Relaxed structures from a DFT study of Al(CH3)3Br adsorbed on Al-terminated Al3Ti(110)

They can include metastable forms and reference structures, such as a clean host or a free molecule. Learned potentials proposed many of the starting structures, and made any amorphous part.

A slab (Al67BrC3H9Ti18), relaxed in rev-vdW-DF2 with the first 48 atoms held:
98
Lattice="10.842 0 0 -2.7105 12.9145 0 0 0 27.5" pbc="T T F"
Al 1.355 2.152 6
Al 4.066 2.152 6
Al 6.776 2.152 6
Al 9.487 2.152 6
Al -1.355 6.457 6
Al 1.355 6.457 6
Al 4.066 6.457 6
Al 6.776 6.457 6
Al -1.355 10.762 6
Al 1.355 10.762 6
Al 4.066 10.762 6
Al 6.776 10.762 6
Al 0 0 7.355
Ti 2.711 0 7.355
Al 5.421 0 7.355
Ti 8.132 0 7.355
Ti 0 4.305 7.355
Al 2.71 4.305 7.355
Ti 5.421 4.305 7.355
Al 8.132 4.305 7.355
Al 0 8.61 7.355
Ti 2.711 8.61 7.355
Al 5.421 8.61 7.355
Ti 8.131 8.61 7.355
Al 1.355 2.152 8.71
Al 4.066 2.152 8.71
Al 6.776 2.152 8.71
Al 9.487 2.152 8.71
Al -1.355 6.457 8.71
Al 1.355 6.457 8.71
Al 4.066 6.457 8.71
Al 6.776 6.457 8.71
Al -1.355 10.762 8.71
Al 1.355 10.762 8.71
Al 4.066 10.762 8.71
Al 6.776 10.762 8.71
Ti 0 0 10.066
Al 2.711 0 10.066
Ti 5.421 0 10.066
Al 8.132 0 10.066
Al 0 4.305 10.066
Ti 2.71 4.305 10.066
Al 5.421 4.305 10.066
Ti 8.132 4.305 10.066
Ti 0 8.61 10.066
Al 2.711 8.61 10.066
Ti 5.421 8.61 10.066
Al 8.131 8.61 10.066
Al 4.068 2.15 11.411
Al 1.357 2.15 11.413
Al 6.781 2.154 11.411
Al 9.49 2.152 11.414
Al -1.355 6.464 11.42
Al 1.354 6.456 11.393
Al 4.059 6.454 11.408
Al 6.77 6.458 11.389
Al -1.357 10.761 11.429
Al 1.357 10.76 11.382
Al 4.062 10.762 11.408
Al 6.772 10.761 11.384
Ti 8.111 8.614 12.749
Ti 0.003 4.313 12.79
Ti 5.421 4.302 12.781
Ti 2.705 8.608 12.769
Ti 0.008 12.899 12.774
Ti 5.422 12.911 12.777
Al 5.408 8.605 12.949
Al 5.427 0.007 12.959
Al 2.714 4.292 12.966
Al 8.135 4.312 12.999
Al -0.021 8.62 12.967
Al -2.7 12.881 12.994
Al 1.368 6.447 14.033
Al 6.764 6.468 14.022
Al 6.757 10.739 14.025
Al 1.372 10.771 14.021
Al 1.358 2.139 14.068
Al 4.062 2.141 14.068
Al 6.779 2.145 14.067
Al 9.492 2.149 14.068
Al 4.065 6.459 14.064
Al 4.064 10.755 14.064
Al -1.355 6.469 14.157
Al -1.367 10.742 14.23
H -1.338 7.872 15.758
H 6.482 8.838 16.361
H 8.784 6.402 16.605
C -1.372 7.261 16.684
Br -1.206 10.812 16.732
H -0.364 6.944 16.98
C 6.677 8.881 17.448
H 6.269 9.835 17.822
H 6.08 8.073 17.908
Al 8.598 8.675 17.858
C -1.525 8.877 19.676
H -0.425 8.921 19.687
H -1.898 9.79 20.167
H 9.02 8.025 20.309

A slab (Al67BrC3H9Ti18), relaxed in rev-vdW-DF2 with the first 48 atoms held:
98
Lattice="10.842 0 0 -2.7105 12.9145 0 0 0 27.5" pbc="T T F"
Al 1.355 2.152 6
Al 4.066 2.152 6
Al 6.776 2.152 6
Al 9.487 2.152 6
Al -1.355 6.457 6
Al 1.355 6.457 6
Al 4.066 6.457 6
Al 6.776 6.457 6
Al -1.355 10.762 6
Al 1.355 10.762 6
Al 4.066 10.762 6
Al 6.776 10.762 6
Al 0 0 7.355
Ti 2.711 0 7.355
Al 5.421 0 7.355
Ti 8.132 0 7.355
Ti 0 4.305 7.355
Al 2.71 4.305 7.355
Ti 5.421 4.305 7.355
Al 8.132 4.305 7.355
Al 0 8.61 7.355
Ti 2.711 8.61 7.355
Al 5.421 8.61 7.355
Ti 8.131 8.61 7.355
Al 1.355 2.152 8.71
Al 4.066 2.152 8.71
Al 6.776 2.152 8.71
Al 9.487 2.152 8.71
Al -1.355 6.457 8.71
Al 1.355 6.457 8.71
Al 4.066 6.457 8.71
Al 6.776 6.457 8.71
Al -1.355 10.762 8.71
Al 1.355 10.762 8.71
Al 4.066 10.762 8.71
Al 6.776 10.762 8.71
Ti 0 0 10.066
Al 2.711 0 10.066
Ti 5.421 0 10.066
Al 8.132 0 10.066
Al 0 4.305 10.066
Ti 2.71 4.305 10.066
Al 5.421 4.305 10.066
Ti 8.132 4.305 10.066
Ti 0 8.61 10.066
Al 2.711 8.61 10.066
Ti 5.421 8.61 10.066
Al 8.131 8.61 10.066
Al 1.347 2.154 11.368
Al 6.775 2.154 11.376
Al 9.481 2.156 11.405
Al -1.349 6.463 11.41
Al 1.359 6.461 11.412
Al 4.068 6.457 11.414
Al 6.78 6.457 11.411
Al -1.361 10.764 11.392
Al 1.351 10.765 11.417
Al 4.065 10.766 11.385
Al 6.769 10.76 11.41
Al 4.064 2.142 11.461
Ti -0.029 12.905 12.743
Ti 8.125 0.005 12.769
Ti 0.001 4.314 12.774
Ti 5.433 4.298 12.785
Ti 2.714 8.63 12.781
Ti 8.133 8.614 12.781
Al 8.113 12.909 12.947
Al 5.394 0.021 12.964
Al 2.724 4.283 13.014
Al 8.141 4.329 12.953
Al 0.006 8.642 12.994
Al 5.425 8.604 12.961
Al 1.329 2.145 13.983
Al 6.804 2.179 14.003
Al -1.372 10.785 14.033
Al 4.077 10.758 14.024
Al 9.488 2.157 14.056
Al -1.351 6.465 14.065
Al 1.364 6.477 14.064
Al 4.068 6.463 14.069
Al 6.775 6.458 14.067
Al 6.772 10.769 14.066
Al 1.344 10.797 14.177
Al 4.08 2.164 14.287
H 3.655 0.541 15.867
C 3.986 1.508 16.286
H -1.666 12.71 16.605
H 4.979 1.527 16.746
H 3.218 2.127 16.767
Br 1.551 10.822 16.855
C -1.352 12.817 17.658
Al 0.598 12.887 17.834
H 0.882 0.817 18.05
H -1.776 11.965 18.214
H 5.418 0.332 19.277
C 4.332 0.351 19.456
H 4.078 1.343 19.863
H 1.406 12.525 20.242

A slab (Al67BrC3H9Ti18), relaxed in rev-vdW-DF2 with the first 48 atoms held:
98
Lattice="10.842 0 0 -2.7105 12.9145 0 0 0 27.5" pbc="T T F"
Al 1.355 2.152 6
Al 4.066 2.152 6
Al 6.776 2.152 6
Al 9.487 2.152 6
Al -1.355 6.457 6
Al 1.355 6.457 6
Al 4.066 6.457 6
Al 6.776 6.457 6
Al -1.355 10.762 6
Al 1.355 10.762 6
Al 4.066 10.762 6
Al 6.776 10.762 6
Al 0 0 7.355
Ti 2.711 0 7.355
Al 5.421 0 7.355
Ti 8.132 0 7.355
Ti 0 4.305 7.355
Al 2.71 4.305 7.355
Ti 5.421 4.305 7.355
Al 8.132 4.305 7.355
Al 0 8.61 7.355
Ti 2.711 8.61 7.355
Al 5.421 8.61 7.355
Ti 8.131 8.61 7.355
Al 1.355 2.152 8.71
Al 4.066 2.152 8.71
Al 6.776 2.152 8.71
Al 9.487 2.152 8.71
Al -1.355 6.457 8.71
Al 1.355 6.457 8.71
Al 4.066 6.457 8.71
Al 6.776 6.457 8.71
Al -1.355 10.762 8.71
Al 1.355 10.762 8.71
Al 4.066 10.762 8.71
Al 6.776 10.762 8.71
Ti 0 0 10.066
Al 2.711 0 10.066
Ti 5.421 0 10.066
Al 8.132 0 10.066
Al 0 4.305 10.066
Ti 2.71 4.305 10.066
Al 5.421 4.305 10.066
Ti 8.132 4.305 10.066
Ti 0 8.61 10.066
Al 2.711 8.61 10.066
Ti 5.421 8.61 10.066
Al 8.131 8.61 10.066
Al 4.066 2.143 11.392
Al 6.776 2.142 11.392
Al 1.356 2.152 11.412
Al 9.486 2.152 11.412
Al -1.352 6.461 11.41
Al 1.352 6.462 11.409
Al 4.064 6.456 11.404
Al 6.778 6.455 11.4
Al -1.355 10.763 11.408
Al 1.355 10.763 11.408
Al 4.066 10.763 11.41
Al 6.774 10.763 11.409
Ti 5.423 4.304 12.747
Ti 2.705 0.002 12.77
Ti 8.136 0.003 12.77
Ti 0 4.31 12.776
Ti 2.709 8.619 12.789
Ti 8.132 8.611 12.784
Al 5.42 0.034 12.929
Al -0.001 0.001 12.963
Al 2.717 4.317 12.984
Al 8.128 4.312 12.979
Al -0.001 8.616 12.968
Al 5.419 8.618 12.984
Al 6.772 6.456 14.047
Al 1.346 2.15 14.066
Al 4.039 2.152 14.104
Al 6.801 2.151 14.104
Al 9.495 2.153 14.067
Al -1.354 6.457 14.068
Al 1.352 6.463 14.064
Al 4.068 6.454 14.079
Al -1.353 10.771 14.063
Al 1.354 10.78 14.061
Al 4.065 10.783 14.065
Al 6.775 10.774 14.063
H 3.844 4.847 16.15
H 7.642 4.645 16.253
Br 5.406 1.888 16.391
H 4.606 6.33 16.811
C 4.212 5.33 17.074
C 7.516 4.63 17.351
H 3.34 5.478 17.732
H 7.816 5.627 17.719
H 8.244 3.905 17.752
Al 5.655 4.21 17.881
C 5.293 3.361 19.619
H 4.288 2.913 19.668
H 6.022 2.573 19.866
H 5.346 4.112 20.425

A slab (Al67BrC3H9Ti18), relaxed in rev-vdW-DF2 with the first 48 atoms held:
98
Lattice="10.842 0 0 -2.7105 12.9145 0 0 0 27.5" pbc="T T F"
Al 1.355 2.152 6
Al 4.066 2.152 6
Al 6.776 2.152 6
Al 9.487 2.152 6
Al -1.355 6.457 6
Al 1.355 6.457 6
Al 4.066 6.457 6
Al 6.776 6.457 6
Al -1.355 10.762 6
Al 1.355 10.762 6
Al 4.066 10.762 6
Al 6.776 10.762 6
Al 0 0 7.355
Ti 2.711 0 7.355
Al 5.421 0 7.355
Ti 8.132 0 7.355
Ti 0 4.305 7.355
Al 2.71 4.305 7.355
Ti 5.421 4.305 7.355
Al 8.132 4.305 7.355
Al 0 8.61 7.355
Ti 2.711 8.61 7.355
Al 5.421 8.61 7.355
Ti 8.131 8.61 7.355
Al 1.355 2.152 8.71
Al 4.066 2.152 8.71
Al 6.776 2.152 8.71
Al 9.487 2.152 8.71
Al -1.355 6.457 8.71
Al 1.355 6.457 8.71
Al 4.066 6.457 8.71
Al 6.776 6.457 8.71
Al -1.355 10.762 8.71
Al 1.355 10.762 8.71
Al 4.066 10.762 8.71
Al 6.776 10.762 8.71
Ti 0 0 10.066
Al 2.711 0 10.066
Ti 5.421 0 10.066
Al 8.132 0 10.066
Al 0 4.305 10.066
Ti 2.71 4.305 10.066
Al 5.421 4.305 10.066
Ti 8.132 4.305 10.066
Ti 0 8.61 10.066
Al 2.711 8.61 10.066
Ti 5.421 8.61 10.066
Al 8.131 8.61 10.066
Al 4.066 2.15 11.37
Al 6.77 2.147 11.405
Al 9.479 2.154 11.377
Al 1.35 6.457 11.418
Al 4.064 6.454 11.388
Al 6.769 6.458 11.408
Al 9.48 6.457 11.388
Al -1.352 10.763 11.415
Al 1.357 10.759 11.413
Al 4.07 10.757 11.41
Al 6.781 10.764 11.409
Al 1.355 2.164 11.461
Ti -0.031 4.316 12.745
Ti 2.72 0.008 12.785
Ti 5.412 4.3 12.768
Ti 2.714 8.59 12.782
Ti 8.13 8.608 12.779
Ti 5.422 12.909 12.776
Al 2.683 4.288 12.945
Al 8.111 4.307 12.946
Al 0.012 0.03 13.021
Al 0.005 8.579 12.999
Al 5.423 8.616 12.959
Al 2.719 12.887 12.953
Al 4.093 2.12 13.989
Al 9.46 2.167 14.001
Al 9.467 6.436 14.028
Al 4.072 6.463 14.025
Al 6.775 2.148 14.056
Al 6.768 6.453 14.063
Al -1.349 10.765 14.067
Al 1.355 10.752 14.068
Al 4.063 10.75 14.069
Al 6.779 10.757 14.062
Al 1.347 6.416 14.181
Al 1.345 2.176 14.291
H 2.119 3.68 15.9
C 1.52 2.839 16.288
H 0.496 3.072 16.598
H 2.055 2.088 16.882
H 4.465 4.554 16.914
Br 1.277 6.422 16.868
Al 2.087 4.326 17.908
C 4.045 4.372 17.918
H 4.469 3.421 18.281
H 4.422 5.17 18.578
H -0.146 3.987 19.16
C 0.92 3.958 19.433
H 1.128 2.964 19.862
H 1.073 4.697 20.235

A slab (Al67BrC3H9Ti18), relaxed in rev-vdW-DF2 with the first 48 atoms held:
98
Lattice="10.842 0 0 -2.7105 12.9145 0 0 0 27.5" pbc="T T F"
Al 1.355 2.152 6
Al 4.066 2.152 6
Al 6.776 2.152 6
Al 9.487 2.152 6
Al -1.355 6.457 6
Al 1.355 6.457 6
Al 4.066 6.457 6
Al 6.776 6.457 6
Al -1.355 10.762 6
Al 1.355 10.762 6
Al 4.066 10.762 6
Al 6.776 10.762 6
Al 0 0 7.355
Ti 2.711 0 7.355
Al 5.421 0 7.355
Ti 8.132 0 7.355
Ti 0 4.305 7.355
Al 2.71 4.305 7.355
Ti 5.421 4.305 7.355
Al 8.132 4.305 7.355
Al 0 8.61 7.355
Ti 2.711 8.61 7.355
Al 5.421 8.61 7.355
Ti 8.131 8.61 7.355
Al 1.355 2.152 8.71
Al 4.066 2.152 8.71
Al 6.776 2.152 8.71
Al 9.487 2.152 8.71
Al -1.355 6.457 8.71
Al 1.355 6.457 8.71
Al 4.066 6.457 8.71
Al 6.776 6.457 8.71
Al -1.355 10.762 8.71
Al 1.355 10.762 8.71
Al 4.066 10.762 8.71
Al 6.776 10.762 8.71
Ti 0 0 10.066
Al 2.711 0 10.066
Ti 5.421 0 10.066
Al 8.132 0 10.066
Al 0 4.305 10.066
Ti 2.71 4.305 10.066
Al 5.421 4.305 10.066
Ti 8.132 4.305 10.066
Ti 0 8.61 10.066
Al 2.711 8.61 10.066
Ti 5.421 8.61 10.066
Al 8.131 8.61 10.066
Al 1.359 2.156 11.41
Al 4.069 2.156 11.414
Al 6.778 2.153 11.414
Al 9.491 2.151 11.411
Al 1.351 6.459 11.385
Al 4.064 6.459 11.429
Al 6.779 6.459 11.382
Al 9.483 6.456 11.409
Al -1.361 10.765 11.408
Al 1.349 10.762 11.388
Al 4.066 10.756 11.42
Al 6.775 10.763 11.392
Ti 2.69 8.605 12.748
Ti 2.71 0.007 12.78
Ti 0.002 4.308 12.778
Ti 5.429 4.321 12.773
Ti 8.126 8.613 12.77
Ti 5.425 12.903 12.79
Al -0.012 8.614 12.95
Al 0.004 0.011 12.961
Al 2.721 4.341 12.992
Al 8.138 4.296 12.961
Al 5.4 8.601 12.966
Al 2.714 12.911 13.004
Al 6.794 6.448 14.022
Al 1.336 6.481 14.026
Al 1.344 10.753 14.021
Al 6.79 10.771 14.03
Al 1.358 2.159 14.064
Al 4.074 2.175 14.069
Al 6.776 2.161 14.069
Al 9.486 2.152 14.068
Al -1.357 6.464 14.064
Al -1.354 10.761 14.064
Al 4.055 6.479 14.227
Al 4.065 10.751 14.159
H 4.104 9.35 15.76
H 1.056 8.388 16.365
H 3.358 10.819 16.59
Br 4.211 6.415 16.733
C 4.053 9.968 16.681
H 5.054 10.297 16.985
C 1.255 8.357 17.452
H 0.842 7.411 17.838
Al 3.178 8.555 17.857
H 0.666 9.174 17.905
H 4.997 8.314 19.688
C 3.897 8.357 19.675
H 3.523 7.446 20.168
H 3.598 9.211 20.305
